Relaxed structures from a DFT study of interstitial H near the interface of h-BN on monolayer MoS2

They can include metastable forms and reference structures, such as a clean host or a free molecule. Learned potentials proposed many of the starting structures, and made any amorphous part.

A periodic cell (B126HMo26N126S52, charge -1), relaxed in r2SCAN+rVV10:
331
Lattice="11.4384 0 0 0 19.8119 0 0 0 16.3476" pbc="T T T"
S 9.418 0.738 1.535
S 6.363 1.491 1.534
S 3.271 2.27 1.509
S 0.188 3.031 1.511
S 8.543 3.786 1.521
S 5.472 4.539 1.524
S 2.387 5.31 1.517
S 10.739 6.074 1.519
S 7.662 6.832 1.521
S 4.586 7.591 1.519
S 1.502 8.357 1.517
S 9.857 9.124 1.518
S 6.783 9.881 1.517
S 3.705 10.64 1.512
S 0.62 11.407 1.514
S 8.979 12.178 1.52
S 5.908 12.927 1.507
S 2.819 13.681 1.497
S 11.178 14.454 1.51
S 8.11 15.236 1.529
S 5.014 15.943 1.45
S 1.942 16.743 1.489
S 10.293 17.51 1.529
S 7.258 18.278 1.527
S 4.118 19.058 1.452
S 1.06 19.802 1.499
Mo 5.434 17.75 2.925
Mo 3.27 15.468 3.034
Mo 2.39 18.529 3.037
Mo 7.686 0.211 3.128
Mo 4.581 0.982 3.055
Mo 1.511 1.76 3.063
Mo 9.877 2.528 3.072
Mo 6.792 3.274 3.083
Mo 3.704 4.04 3.072
Mo 0.628 4.805 3.072
Mo 8.983 5.564 3.075
Mo 5.904 6.323 3.075
Mo 2.823 7.087 3.073
Mo 11.18 7.853 3.073
Mo 8.1 8.613 3.074
Mo 5.024 9.373 3.071
Mo 1.943 10.137 3.069
Mo 10.299 10.903 3.071
Mo 7.22 11.66 3.07
Mo 4.145 12.422 3.059
Mo 1.065 13.186 3.063
Mo 9.426 13.955 3.075
Mo 6.332 14.717 3.052
Mo 0.199 16.233 3.055
Mo 8.55 17.026 3.123
Mo 10.764 19.29 3.075
S 9.464 0.757 4.641
S 6.33 1.502 4.637
S 3.272 2.252 4.618
S 0.2 3.028 4.628
S 8.552 3.788 4.634
S 5.465 4.544 4.63
S 2.385 5.308 4.63
S 10.742 6.073 4.628
S 7.662 6.834 4.63
S 4.584 7.595 4.628
S 1.503 8.361 4.627
S 9.859 9.126 4.628
S 6.78 9.885 4.628
S 3.705 10.651 4.622
S 0.625 11.414 4.622
S 8.979 12.175 4.625
S 5.898 12.944 4.614
S 2.833 13.706 4.609
S 11.194 14.462 4.621
S 8.091 15.208 4.631
S 5.037 16.03 4.575
S 1.968 16.746 4.594
S 10.35 17.505 4.632
S 4.185 18.992 4.577
S 1.096 19.791 4.62
S 7.413 18.319 4.862
H 8.502 18.633 5.702
B 2.67 0.785 7.939
N 1.579 1.729 7.928
B 1.852 3.144 7.942
N 3.214 3.617 7.95
N 7.299 5.031 7.947
B 7.571 6.446 7.949
N 8.116 9.276 7.941
B 8.389 10.692 7.931
B 5.936 11.164 7.937
N 9.751 11.163 7.948
N 7.299 11.636 7.919
N 4.847 12.107 7.945
B 10.022 12.579 7.944
B 7.571 13.052 7.938
N 11.384 13.05 7.949
B 5.12 13.523 7.944
N 8.933 13.523 7.95
B 2.669 13.994 7.937
B 0.218 14.466 7.947
N 4.031 14.466 7.946
N 1.58 14.938 7.935
B 1.853 16.353 7.944
N 2.397 19.182 7.948
B 5.12 0.312 8.01
N 6.482 0.784 8.048
B 0.217 1.257 7.956
N 4.032 1.256 7.96
B 9.205 1.728 8.007
B 6.754 2.199 7.995
N 10.566 2.2 7.968
B 4.303 2.672 7.952
N 8.116 2.671 7.988
N 5.665 3.143 7.963
B 10.84 3.616 7.958
N 0.763 4.089 7.963
B 8.388 4.087 7.956
B 5.937 4.559 7.955
N 9.751 4.559 7.961
B 3.486 5.032 7.981
B 1.036 5.503 8.001
N 4.847 5.504 7.976
N 2.397 5.975 8.023
B 10.024 5.975 7.976
N 11.385 6.447 8.017
B 5.119 6.919 7.986
N 8.934 6.918 7.964
B 2.669 7.39 8.042
N 6.481 7.39 7.96
B 0.219 7.861 8.032
N 4.03 7.862 8.028
B 9.206 8.333 7.968
B 6.753 8.805 7.95
N 10.568 8.804 8.007
B 4.302 9.277 8.004
B 1.852 9.748 8.034
N 5.663 9.748 7.962
N 3.213 10.22 8.018
B 10.84 10.219 7.988
N 0.763 10.691 8.011
B 3.485 11.635 7.971
B 1.035 12.106 7.969
N 2.396 12.578 7.96
N 6.482 13.995 7.96
B 9.205 14.939 7.991
B 6.754 15.41 8.011
N 10.567 15.41 7.984
B 4.305 15.881 7.97
N 8.116 15.882 8.048
N 5.666 16.353 8.028
N 3.215 16.824 7.96
B 10.839 16.825 8.005
N 0.762 17.296 7.968
B 3.487 18.239 7.972
B 1.035 18.711 7.962
N 4.848 18.71 8.027
B 10.022 19.183 8.049
N 11.383 19.654 7.987
N 8.932 0.314 8.073
N 1.58 8.333 8.062
B 8.388 17.295 8.093
B 5.937 17.767 8.06
N 9.75 17.768 8.075
N 7.299 18.239 8.121
B 7.57 19.654 8.092
B 3.212 3.617 11.25
N 3.484 5.032 11.248
N 1.033 5.504 11.248
B 4.846 5.504 11.249
B 2.394 5.975 11.247
N 10.02 5.976 11.249
N 7.569 6.447 11.249
B 11.382 6.447 11.247
N 5.118 6.919 11.246
B 8.931 6.919 11.248
N 2.667 7.391 11.245
B 6.479 7.391 11.246
N 0.215 7.862 11.245
B 4.028 7.862 11.245
B 1.577 8.334 11.244
N 9.203 8.334 11.245
N 6.752 8.806 11.244
B 10.565 8.806 11.244
N 4.301 9.278 11.242
B 8.113 9.277 11.244
N 1.85 9.749 11.241
B 5.662 9.749 11.243
B 3.211 10.221 11.241
N 10.837 10.221 11.242
B 0.76 10.693 11.241
N 8.386 10.693 11.243
N 5.935 11.165 11.242
B 9.748 11.165 11.243
N 3.484 11.636 11.239
B 7.297 11.636 11.243
N 1.033 12.108 11.24
B 4.845 12.108 11.24
B 2.394 12.58 11.24
N 10.02 12.579 11.244
N 7.569 13.051 11.245
B 11.382 13.051 11.243
N 5.118 13.523 11.241
B 8.931 13.523 11.247
N 2.667 13.995 11.24
B 6.479 13.995 11.246
N 0.216 14.466 11.245
B 4.028 14.467 11.242
B 1.577 14.938 11.243
N 4.3 15.881 11.245
N 1.849 16.353 11.245
B 3.211 16.825 11.246
N 3.483 18.24 11.249
N 5.117 0.315 11.256
B 8.931 0.315 11.265
N 2.667 0.787 11.251
B 6.479 0.787 11.261
N 0.216 1.258 11.256
B 4.028 1.258 11.253
B 1.577 1.73 11.252
N 9.203 1.73 11.262
N 6.752 2.202 11.259
B 10.565 2.202 11.258
N 4.301 2.674 11.252
B 8.114 2.674 11.26
N 1.85 3.145 11.25
B 5.662 3.145 11.254
N 10.837 3.617 11.254
B 0.76 4.089 11.251
N 8.386 4.089 11.255
N 5.935 4.56 11.252
B 9.747 4.56 11.253
B 7.296 5.032 11.252
N 9.203 14.938 11.252
N 6.752 15.41 11.251
B 10.565 15.41 11.251
B 8.114 15.881 11.256
B 5.662 16.353 11.251
N 10.837 16.825 11.256
B 0.76 17.296 11.252
N 8.386 17.296 11.261
N 5.934 17.768 11.256
B 9.748 17.768 11.261
B 7.296 18.24 11.262
N 1.032 18.712 11.253
B 4.845 18.712 11.254
B 2.394 19.183 11.251
N 10.02 19.183 11.263
N 7.569 19.655 11.264
B 11.382 19.655 11.258
B 2.662 7.391 14.449
N 1.573 8.334 14.426
B 1.845 9.749 14.449
N 7.292 18.24 14.428
B 5.114 0.314 14.498
N 8.925 0.315 14.476
N 6.475 0.785 14.481
N 4.024 1.257 14.537
B 9.197 1.728 14.522
B 6.747 2.2 14.524
N 10.559 2.201 14.547
B 4.296 2.673 14.547
N 8.108 2.672 14.533
N 5.658 3.145 14.543
N 3.207 3.618 14.545
B 10.833 3.617 14.547
N 0.756 4.09 14.535
B 5.93 4.56 14.548
N 9.744 4.561 14.544
B 3.479 5.033 14.514
B 1.029 5.504 14.494
N 4.84 5.505 14.522
N 2.39 5.976 14.471
B 10.017 5.975 14.522
B 7.564 6.447 14.548
N 11.378 6.447 14.477
B 5.112 6.92 14.509
N 8.927 6.919 14.532
N 6.474 7.391 14.534
B 0.212 7.862 14.459
N 4.023 7.863 14.463
B 9.199 8.334 14.524
B 6.747 8.806 14.54
N 10.561 8.805 14.482
B 4.295 9.278 14.482
N 8.109 9.277 14.548
N 5.656 9.749 14.525
N 3.206 10.22 14.462
B 10.833 10.22 14.497
N 0.756 10.692 14.47
B 5.929 11.165 14.546
N 9.744 11.163 14.538
B 3.478 11.635 14.504
B 1.028 12.107 14.508
N 4.84 12.107 14.532
N 2.389 12.578 14.511
B 10.015 12.58 14.543
N 11.377 13.051 14.533
B 5.113 13.524 14.533
N 8.926 13.524 14.543
B 2.662 13.995 14.534
N 6.475 13.996 14.527
B 0.211 14.467 14.539
N 4.024 14.466 14.524
N 1.573 14.938 14.542
B 9.198 14.94 14.514
B 6.748 15.411 14.488
N 10.56 15.411 14.518
B 4.298 15.882 14.507
N 8.109 15.883 14.47
B 1.845 16.354 14.537
N 5.659 16.353 14.463
N 3.208 16.825 14.517
B 10.831 16.826 14.507
N 0.755 17.297 14.526
B 8.381 17.298 14.453
B 5.931 17.768 14.452
N 9.742 17.769 14.466
B 3.48 18.24 14.513
B 1.028 18.712 14.536
N 4.842 18.711 14.472
N 2.39 19.183 14.539
B 10.014 19.183 14.49
B 7.564 19.654 14.46
N 11.376 19.655 14.527
B 2.663 0.786 14.554
B 0.21 1.258 14.553
N 1.573 1.73 14.569
B 1.845 3.145 14.555
B 8.381 4.088 14.553
N 7.292 5.032 14.556
B 8.382 10.693 14.557
N 7.292 11.636 14.568
B 7.564 13.053 14.552

A periodic cell (B126HMo26N126S52, charge -1), relaxed in r2SCAN+rVV10:
331
Lattice="11.4384 0 0 0 19.8119 0 0 0 16.3476" pbc="T T T"
S 1.837 0.316 1.525
S 10.195 1.069 1.522
S 7.117 1.838 1.53
S 4.038 2.6 1.532
S 0.961 3.359 1.526
S 9.311 4.123 1.527
S 6.232 4.885 1.535
S 3.157 5.646 1.535
S 0.077 6.409 1.534
S 8.431 7.172 1.535
S 5.352 7.932 1.537
S 2.277 8.693 1.536
S 10.634 9.457 1.536
S 7.553 10.216 1.536
S 4.474 10.976 1.534
S 1.394 11.739 1.531
S 9.753 12.502 1.532
S 6.677 13.262 1.53
S 3.595 14.024 1.524
S 0.512 14.787 1.52
S 8.877 15.552 1.526
S 5.801 16.313 1.518
S 2.719 17.082 1.516
S 11.071 17.845 1.517
S 8.005 18.605 1.519
S 4.919 19.371 1.52
Mo 8.441 0.563 3.087
Mo 5.359 1.328 3.084
Mo 2.277 2.09 3.084
Mo 10.635 2.848 3.071
Mo 7.556 3.614 3.087
Mo 4.475 4.376 3.09
Mo 1.396 5.136 3.087
Mo 9.754 5.899 3.087
Mo 6.673 6.662 3.092
Mo 3.594 7.424 3.092
Mo 0.516 8.186 3.091
Mo 8.873 8.948 3.092
Mo 5.793 9.709 3.092
Mo 2.714 10.472 3.089
Mo 11.073 11.235 3.088
Mo 7.994 11.995 3.088
Mo 4.915 12.757 3.084
Mo 1.834 13.521 3.08
Mo 10.195 14.284 3.082
Mo 7.116 15.046 3.08
Mo 4.037 15.808 3.073
Mo 0.954 16.572 3.062
Mo 9.319 17.336 3.084
Mo 6.242 18.095 3.065
Mo 3.159 18.856 3.076
Mo 0.074 19.615 3.085
S 1.841 0.31 4.638
S 10.196 1.062 4.644
S 7.117 1.834 4.642
S 4.036 2.594 4.642
S 0.952 3.352 4.639
S 9.319 4.113 4.641
S 6.234 4.881 4.646
S 3.154 5.643 4.646
S 0.077 6.405 4.643
S 8.434 7.168 4.646
S 5.353 7.932 4.648
S 2.276 8.695 4.647
S 10.635 9.459 4.646
S 7.554 10.22 4.647
S 4.473 10.982 4.644
S 1.394 11.748 4.642
S 9.755 12.509 4.642
S 6.675 13.269 4.64
S 3.594 14.034 4.634
S 0.516 14.801 4.633
S 8.876 15.554 4.637
S 5.798 16.323 4.632
S 2.712 17.079 4.628
S 11.071 17.844 4.64
S 8.006 18.602 4.642
S 4.923 19.358 4.634
H 9.773 19.089 6.142
B 9.778 19.082 7.465
N 8.675 0.226 7.847
N 9.502 17.646 7.837
N 11.159 19.559 7.839
B 11.414 1.143 7.918
B 8.955 1.617 7.931
N 10.323 2.101 7.933
N 3.784 7.759 7.949
B 4.056 9.174 7.944
N 5.419 9.645 7.947
N 2.967 10.118 7.949
B 10.584 16.727 7.91
N 0.52 17.193 7.921
B 8.157 17.194 7.924
N 7.055 18.137 7.931
B 0.786 18.62 7.92
B 7.338 19.561 7.922
B 4.879 0.214 8
B 2.426 0.684 7.989
N 6.235 0.688 7.989
N 3.789 1.159 7.992
N 1.34 1.631 7.985
B 6.51 2.1 7.993
B 4.059 2.572 7.984
N 7.869 2.576 8.01
B 1.607 3.041 7.997
N 5.419 3.047 7.99
N 2.969 3.517 7.987
B 10.592 3.506 8.007
N 0.517 3.987 8.022
B 8.143 3.983 8.037
B 5.693 4.458 7.998
B 3.24 4.929 7.984
N 7.054 4.931 8.034
B 0.787 5.398 8.031
N 4.602 5.403 7.978
N 2.149 5.873 8.001
B 7.326 6.343 8.03
B 4.874 6.816 7.969
B 2.421 7.286 7.979
N 6.237 7.287 7.989
B 11.409 7.756 8.028
N 1.332 8.23 7.99
B 8.959 8.228 8.029
B 6.508 8.701 7.975
N 10.32 8.7 8.024
N 7.87 9.172 7.994
B 1.605 9.645 7.967
B 10.593 10.115 7.986
N 0.516 10.588 7.971
B 8.142 10.588 7.976
B 5.691 11.062 7.968
N 9.504 11.058 7.972
B 3.24 11.535 7.977
N 7.052 11.531 7.975
B 0.79 12.005 7.976
N 4.602 12.005 7.991
N 2.152 12.477 7.995
B 9.777 12.475 7.971
B 7.325 12.948 7.995
N 11.139 12.945 7.976
B 4.875 13.422 8.029
N 8.687 13.415 7.982
B 2.424 13.895 8.022
N 6.236 13.89 8.033
B 11.411 14.365 7.986
N 1.336 14.835 8.01
B 8.96 14.835 7.985
B 6.511 15.309 8.034
N 10.322 15.3 7.976
N 7.87 15.773 8.004
B 1.604 16.257 7.994
N 2.97 16.722 8.041
B 5.701 17.669 8.004
B 3.244 18.14 8.025
N 4.606 18.61 8.022
N 2.159 19.082 8.001
N 9.505 4.457 8.056
B 9.776 5.868 8.066
N 11.137 6.344 8.061
N 8.687 6.815 8.062
N 3.786 14.364 8.055
B 4.059 15.783 8.055
N 5.421 16.251 8.051
B 8.691 0.208 11.218
N 2.426 0.68 11.248
B 6.239 0.679 11.241
N 11.413 1.152 11.231
B 1.335 1.623 11.24
N 8.962 1.624 11.233
B 10.324 2.094 11.232
B 7.874 2.566 11.243
N 10.596 3.511 11.247
N 11.413 14.361 11.249
B 1.336 14.833 11.245
N 8.962 14.832 11.247
N 6.511 15.304 11.248
B 10.324 15.306 11.237
N 4.06 15.775 11.248
B 7.873 15.777 11.237
N 1.609 16.247 11.24
B 5.422 16.248 11.243
B 2.97 16.719 11.241
N 10.596 16.719 11.228
B 0.518 17.192 11.226
N 8.145 17.191 11.229
N 5.694 17.662 11.242
B 9.507 17.664 11.216
N 3.242 18.134 11.244
B 7.056 18.134 11.229
N 0.791 18.606 11.228
B 4.604 18.605 11.242
B 2.152 19.077 11.236
N 9.779 19.078 11.225
N 7.328 19.549 11.231
B 11.139 19.548 11.216
N 4.877 0.209 11.25
B 3.787 1.151 11.252
N 6.511 2.096 11.252
N 4.06 2.567 11.262
N 1.609 3.039 11.254
B 5.422 3.038 11.259
B 2.97 3.51 11.259
B 0.519 3.982 11.251
N 8.145 3.983 11.255
N 5.694 4.454 11.265
B 9.507 4.453 11.252
N 3.243 4.926 11.266
B 7.056 4.925 11.261
N 0.792 5.398 11.26
B 4.605 5.397 11.266
B 2.154 5.869 11.263
N 9.78 5.87 11.26
N 7.328 6.342 11.266
B 11.141 6.341 11.26
N 4.877 6.813 11.268
B 8.69 6.813 11.262
N 2.427 7.285 11.266
B 6.239 7.284 11.266
B 3.788 7.756 11.266
N 11.414 7.757 11.264
B 1.337 8.228 11.264
N 8.963 8.229 11.265
N 6.511 8.7 11.267
B 10.325 8.7 11.264
N 4.061 9.172 11.266
B 7.874 9.172 11.265
N 1.61 9.644 11.265
B 5.422 9.644 11.265
B 2.971 10.116 11.264
N 10.597 10.116 11.265
B 0.52 10.588 11.263
N 8.146 10.587 11.265
N 5.695 11.059 11.264
B 9.508 11.06 11.263
N 3.244 11.53 11.262
B 7.056 11.531 11.263
N 0.792 12.002 11.261
B 4.605 12.003 11.261
B 2.154 12.475 11.258
N 9.78 12.474 11.261
N 7.329 12.945 11.26
B 11.141 12.947 11.256
N 4.877 13.417 11.258
B 8.69 13.419 11.255
N 2.426 13.889 11.254
B 6.239 13.89 11.254
B 3.788 14.361 11.251
B 4.061 15.774 14.441
N 5.422 16.246 14.445
N 2.972 16.717 14.448
B 4.878 0.206 14.527
B 2.427 0.678 14.538
N 6.239 0.679 14.541
N 3.788 1.15 14.546
B 11.414 1.151 14.538
N 1.337 1.623 14.54
B 8.964 1.623 14.529
B 6.513 2.094 14.54
N 10.325 2.096 14.516
N 7.875 2.567 14.517
B 1.609 3.038 14.528
N 2.971 3.51 14.549
B 10.597 3.51 14.482
N 0.52 3.982 14.488
B 8.147 3.981 14.488
B 5.696 4.452 14.54
N 9.508 4.453 14.454
B 3.243 4.925 14.549
N 7.058 4.924 14.501
B 0.792 5.396 14.489
N 2.153 5.868 14.528
B 9.78 5.867 14.453
B 7.33 6.339 14.502
N 11.141 6.34 14.46
N 8.691 6.811 14.467
N 6.241 7.282 14.545
B 11.413 7.754 14.498
N 1.336 8.226 14.538
B 8.963 8.225 14.5
N 10.324 8.697 14.504
N 7.874 9.169 14.537
B 10.597 10.112 14.542
B 3.244 11.53 14.547
B 0.793 12.001 14.549
N 4.606 12.002 14.533
N 2.155 12.473 14.526
B 7.328 12.945 14.533
B 4.878 13.417 14.488
N 8.69 13.416 14.548
B 2.428 13.888 14.486
N 6.239 13.888 14.489
N 3.789 14.359 14.452
B 11.415 14.36 14.53
N 1.339 14.83 14.489
B 8.963 14.832 14.537
B 6.511 15.304 14.479
N 10.325 15.302 14.541
N 7.873 15.774 14.512
B 1.611 16.246 14.482
B 10.598 16.718 14.54
N 0.521 17.188 14.52
B 8.145 17.189 14.527
B 5.694 17.66 14.478
B 3.244 18.132 14.48
N 7.056 18.132 14.515
B 0.793 18.604 14.531
N 4.605 18.603 14.486
N 2.155 19.075 14.516
B 7.329 19.547 14.538
N 8.691 0.208 14.553
B 4.061 2.566 14.555
N 5.423 3.038 14.551
N 4.606 5.396 14.558
B 4.878 6.811 14.565
B 2.426 7.283 14.551
N 3.788 7.754 14.582
B 6.512 8.697 14.557
B 4.061 9.17 14.585
B 1.609 9.641 14.56
N 5.423 9.642 14.583
N 2.971 10.114 14.579
N 0.52 10.585 14.556
B 8.146 10.585 14.554
B 5.695 11.058 14.559
N 9.507 11.056 14.558
N 7.056 11.529 14.555
B 9.78 12.473 14.559
N 11.142 12.944 14.552
N 9.508 17.661 14.554
B 9.78 19.076 14.556
N 11.143 19.548 14.555

A periodic cell (B126HMo26N126S52, charge -1), relaxed in r2SCAN+rVV10:
331
Lattice="11.4384 0 0 0 19.8119 0 0 0 16.3476" pbc="T T T"
S 11.135 6.866 1.45
S 1.471 0.752 1.544
S 9.839 1.513 1.546
S 6.751 2.269 1.532
S 3.663 3.021 1.539
S 0.592 3.757 1.534
S 8.973 4.537 1.536
S 5.894 5.305 1.515
S 2.845 6.087 1.453
S 8.08 7.596 1.499
S 5.014 8.364 1.491
S 1.923 9.13 1.483
S 10.27 9.894 1.488
S 7.196 10.646 1.498
S 4.117 11.409 1.497
S 1.032 12.173 1.498
S 9.392 12.934 1.503
S 6.311 13.696 1.505
S 3.228 14.458 1.506
S 0.151 15.22 1.509
S 8.512 15.983 1.513
S 5.43 16.747 1.514
S 2.348 17.504 1.515
S 10.71 18.267 1.521
S 7.631 19.031 1.521
S 4.551 19.797 1.526
Mo 1.053 5.605 2.928
Mo 3.249 7.856 3.032
Mo 0.156 8.62 3.03
Mo 2.356 10.901 3.046
Mo 11.149 0.217 3.09
Mo 8.066 0.987 3.081
Mo 4.991 1.756 3.087
Mo 1.89 2.516 3.133
Mo 10.301 3.268 3.134
Mo 7.205 4.044 3.084
Mo 4.118 4.822 3.058
Mo 9.414 6.341 3.053
Mo 6.324 7.097 3.057
Mo 8.517 9.378 3.05
Mo 5.438 10.137 3.053
Mo 10.712 11.66 3.053
Mo 7.632 12.422 3.058
Mo 4.551 13.184 3.058
Mo 1.47 13.945 3.059
Mo 9.831 14.707 3.064
Mo 6.75 15.47 3.066
Mo 3.668 16.23 3.067
Mo 0.59 16.99 3.072
Mo 8.95 17.754 3.074
Mo 5.87 18.518 3.075
Mo 2.793 19.268 3.076
S 1.474 0.705 4.649
S 9.819 1.474 4.65
S 6.755 2.267 4.639
S 3.69 3.047 4.641
S 8.957 4.579 4.64
S 5.873 5.327 4.619
S 2.756 6.071 4.578
S 11.199 6.811 4.575
S 8.089 7.603 4.608
S 4.993 8.359 4.608
S 1.918 9.116 4.587
S 10.281 9.874 4.603
S 7.196 10.639 4.609
S 4.11 11.401 4.608
S 1.034 12.161 4.608
S 9.394 12.922 4.614
S 6.31 13.687 4.616
S 3.228 14.448 4.617
S 0.151 15.208 4.62
S 8.511 15.972 4.623
S 5.428 16.736 4.624
S 2.35 17.489 4.63
S 10.708 18.248 4.636
S 7.628 19.019 4.634
S 4.551 19.784 4.635
S 0.556 3.61 4.867
H 0.285 2.512 5.712
B 7.435 6.202 7.937
B 4.982 6.673 7.932
N 6.345 7.145 7.912
N 3.893 7.617 7.936
B 9.069 8.088 7.936
B 6.617 8.561 7.918
N 10.43 8.56 7.941
B 4.166 9.032 7.927
N 7.979 9.033 7.926
B 1.715 9.503 7.926
N 5.528 9.505 7.933
N 3.077 9.976 7.93
B 10.702 9.975 7.926
N 0.625 10.448 7.919
N 9.612 10.92 7.946
B 0.898 11.863 7.926
N 2.261 12.335 7.947
N 11.246 12.807 7.939
B 0.08 14.222 7.941
N 1.443 14.693 7.941
B 1.715 16.108 7.941
B 10.701 16.58 7.947
N 0.625 17.052 7.932
B 4.982 0.071 7.966
N 8.796 0.07 7.984
B 2.531 0.543 8.008
N 6.344 0.542 7.961
N 3.893 1.015 7.992
B 9.068 1.486 8.017
B 6.617 1.958 7.967
B 4.165 2.43 8.002
N 7.979 2.429 7.996
N 5.527 2.901 7.973
B 8.252 3.844 7.999
B 5.799 4.316 7.96
B 3.348 4.788 8.018
N 7.162 4.786 7.958
N 4.709 5.259 7.967
N 2.258 5.731 8.034
B 9.886 5.73 8.014
N 11.247 6.202 8.033
N 8.797 6.673 7.958
B 2.531 7.144 7.97
B 0.081 7.616 7.971
N 1.442 8.088 7.956
B 8.251 10.448 7.952
B 5.801 10.92 7.973
B 3.35 11.391 7.953
N 7.162 11.392 7.993
N 4.712 11.863 7.995
B 9.884 12.335 7.96
B 7.434 12.807 8.021
B 4.984 13.278 8.021
N 8.795 13.279 8.007
B 2.533 13.749 7.962
N 3.894 14.221 8.008
B 9.067 14.693 7.997
B 6.616 15.164 8.037
N 10.428 15.165 7.958
B 4.166 15.636 8
N 7.977 15.636 8.023
N 5.527 16.107 8.025
N 3.077 16.579 7.964
B 8.25 17.051 7.989
B 5.799 17.522 7.991
N 9.612 17.524 7.963
B 3.349 17.995 7.963
N 7.161 17.994 7.986
B 0.898 18.468 7.958
N 4.71 18.466 7.972
N 2.259 18.94 7.968
B 9.885 18.939 7.975
B 7.434 19.41 7.969
N 11.247 19.412 7.99
B 0.081 1.014 8.052
N 1.442 1.486 8.072
N 10.43 1.957 8.081
B 1.716 2.902 8.094
N 3.076 3.373 8.055
B 10.701 3.373 8.098
N 0.625 3.844 8.124
N 9.613 4.315 8.054
B 0.897 5.26 8.066
N 6.345 13.75 8.052
B 4.715 5.264 11.25
B 2.264 5.736 11.25
N 7.439 6.208 11.244
B 11.252 6.208 11.248
N 4.988 6.68 11.239
B 8.801 6.679 11.243
N 2.537 7.152 11.238
B 6.35 7.151 11.238
N 0.086 7.623 11.236
B 3.898 7.623 11.235
B 1.448 8.095 11.233
N 9.073 8.095 11.233
N 6.622 8.566 11.23
B 10.435 8.566 11.232
N 4.171 9.038 11.228
B 7.984 9.038 11.23
N 1.72 9.51 11.227
B 5.533 9.51 11.228
B 3.082 9.982 11.227
N 10.707 9.982 11.227
B 0.63 10.453 11.227
N 8.256 10.453 11.227
N 5.805 10.925 11.227
B 9.618 10.925 11.227
N 3.354 11.397 11.227
B 7.167 11.397 11.228
N 0.903 11.868 11.228
B 4.716 11.868 11.229
B 2.264 12.34 11.229
N 9.89 12.34 11.229
N 7.439 12.812 11.231
B 11.252 12.812 11.231
N 4.988 13.284 11.232
B 8.801 13.283 11.232
N 2.537 13.755 11.234
B 6.35 13.755 11.234
N 0.086 14.227 11.236
B 3.899 14.227 11.236
B 1.448 14.699 11.239
N 9.073 14.699 11.238
N 6.622 15.171 11.24
B 10.435 15.171 11.242
N 4.171 15.642 11.243
B 7.984 15.642 11.243
N 1.72 16.114 11.248
B 5.533 16.114 11.245
B 3.082 16.586 11.25
N 4.988 0.076 11.264
B 8.801 0.076 11.268
N 2.537 0.547 11.271
B 6.35 0.548 11.265
N 0.086 1.019 11.276
B 3.899 1.019 11.268
B 1.448 1.491 11.275
N 9.073 1.491 11.273
N 6.622 1.962 11.266
B 10.435 1.963 11.275
N 4.171 2.434 11.266
B 7.984 2.434 11.268
N 1.72 2.906 11.271
B 5.532 2.906 11.263
B 3.082 3.378 11.265
N 10.707 3.378 11.271
B 0.63 3.85 11.267
N 8.256 3.849 11.263
N 5.805 4.321 11.255
B 9.618 4.321 11.263
N 3.354 4.793 11.255
B 7.167 4.793 11.254
N 0.903 5.265 11.256
N 9.89 5.736 11.252
N 10.707 16.586 11.25
B 0.631 17.058 11.254
N 8.256 17.058 11.251
N 5.805 17.529 11.253
B 9.618 17.529 11.256
N 3.354 18.001 11.258
B 7.167 18.001 11.256
N 0.903 18.472 11.264
B 4.716 18.473 11.259
B 2.265 18.944 11.265
N 9.89 18.944 11.266
N 7.439 19.416 11.264
B 11.252 19.416 11.27
N 0.635 3.855 14.436
B 0.906 5.269 14.444
B 7.443 12.818 14.44
B 4.993 13.289 14.443
N 6.353 13.761 14.416
B 6.625 15.176 14.443
B 2.54 0.555 14.539
B 0.09 1.026 14.52
N 3.902 1.026 14.543
N 1.452 1.498 14.498
B 9.079 1.497 14.538
N 10.44 1.968 14.497
B 4.174 2.442 14.53
N 7.989 2.44 14.544
B 1.723 2.913 14.471
N 5.536 2.912 14.549
N 3.085 3.384 14.482
B 10.712 3.383 14.47
B 8.262 3.855 14.528
B 5.809 4.327 14.546
N 9.623 4.326 14.48
B 3.357 4.799 14.488
N 7.171 4.798 14.546
N 4.718 5.27 14.525
N 2.268 5.741 14.455
B 9.895 5.741 14.484
B 7.444 6.213 14.547
N 11.256 6.212 14.451
B 4.991 6.685 14.54
N 8.806 6.684 14.52
B 2.54 7.156 14.494
B 0.089 7.627 14.49
N 3.902 7.629 14.522
N 1.451 8.099 14.497
B 9.077 8.1 14.525
B 6.626 8.572 14.541
N 10.439 8.571 14.51
B 4.175 9.043 14.524
N 7.988 9.045 14.53
B 1.724 9.514 14.522
N 5.537 9.517 14.519
N 3.086 9.987 14.516
B 10.711 9.987 14.521
N 0.634 10.459 14.528
B 8.26 10.46 14.5
B 5.809 10.931 14.48
N 9.621 10.932 14.503
B 3.359 11.402 14.499
N 7.171 11.403 14.46
B 0.907 11.874 14.527
N 4.72 11.874 14.46
N 2.269 12.346 14.51
B 9.893 12.346 14.496
N 11.255 12.818 14.519
N 8.804 13.29 14.455
B 2.542 13.76 14.507
B 0.089 14.232 14.531
N 3.903 14.232 14.465
N 1.452 14.703 14.537
B 9.076 14.704 14.479
N 10.437 15.176 14.523
B 4.175 15.647 14.487
N 7.986 15.648 14.462
N 5.536 16.119 14.464
N 3.086 16.59 14.534
B 8.259 17.062 14.513
B 5.808 17.534 14.513
N 9.621 17.534 14.547
N 7.17 18.005 14.524
N 4.72 18.477 14.543
B 4.991 0.082 14.559
N 8.805 0.081 14.556
N 6.354 0.553 14.566
B 6.626 1.969 14.562
N 6.354 7.157 14.557
B 1.724 16.119 14.553
B 10.71 16.591 14.553
N 0.634 17.062 14.575
B 3.358 18.006 14.552
B 0.907 18.479 14.57
N 2.269 18.95 14.563
B 9.894 18.95 14.559
B 7.443 19.421 14.557
N 11.256 19.422 14.556
